Relaxed point defects in PbCaS2 (P4/mmm)

Each is one defect in a periodic cell, named by the atoms that it adds and removes. Nearby atoms may have rearranged, and its site needn't be the most stable one. Unless it was free, the lattice is the bulk crystal's, which may come from another functional.

One Pb vacancy (Ca16Pb15S32), relaxed in r2SCAN+rVV10:
63
Lattice="-8.2462 -8.2462 0 8.2462 -8.2462 0 0 24.7385 11.6482" pbc="T T T"
Pb 0 -12.487 0
S -2.06 -10.306 0
S 2.06 -10.306 0
Pb -4.24 -8.246 0
Pb 0 -8.246 0
Pb 4.24 -8.246 0
S -6.163 -6.163 0
S -2.06 -6.186 0
S 2.06 -6.186 0
S 6.163 -6.163 0
Pb -4.123 -4.123 0
Pb 4.123 -4.123 0
Pb 0 -4.006 0
S -2.083 -2.083 0
S 2.083 -2.083 0
S 0 -8.246 2.879
Ca -2.059 -6.187 2.899
Ca 2.059 -6.187 2.899
S -4.123 -4.123 2.909
S 0 -4.127 2.915
S 4.123 -4.123 2.909
Ca -6.187 -2.059 2.899
Ca 6.187 -2.059 2.899
Ca -2.028 -2.028 2.862
Ca 2.028 -2.028 2.862
S -4.127 0 2.915
S 4.127 0 2.915
Ca -2.028 2.028 2.862
Ca 2.028 2.028 2.862
S 0 4.127 2.915
S 0 0 2.974
S -2.064 -2.064 5.819
S 2.064 -2.064 5.819
Pb 0 0 5.756
S -2.064 2.064 5.819
S 2.064 2.064 5.819
Pb -4.123 4.123 5.824
Pb 0 4.123 5.824
Pb 4.123 4.123 5.824
S -2.064 6.182 5.829
S 2.064 6.182 5.829
Pb -4.123 8.246 5.824
Pb 4.123 8.246 5.824
S -2.064 10.311 5.829
S 2.064 10.311 5.829
Pb 0 12.369 5.824
Pb 0 8.246 5.892
S 0 4.119 8.733
S -4.127 8.246 8.733
S 0 8.246 8.674
S 4.127 8.246 8.733
Ca -6.187 10.306 8.749
Ca 6.187 10.306 8.749
S -4.123 12.369 8.74
S 0 12.373 8.733
S 4.123 12.369 8.74
Ca -2.059 14.433 8.749
Ca 2.059 14.433 8.749
Ca -2.028 6.218 8.787
Ca 2.028 6.218 8.787
Ca -2.028 10.274 8.787
Ca 2.028 10.274 8.787
S 0 16.492 8.769
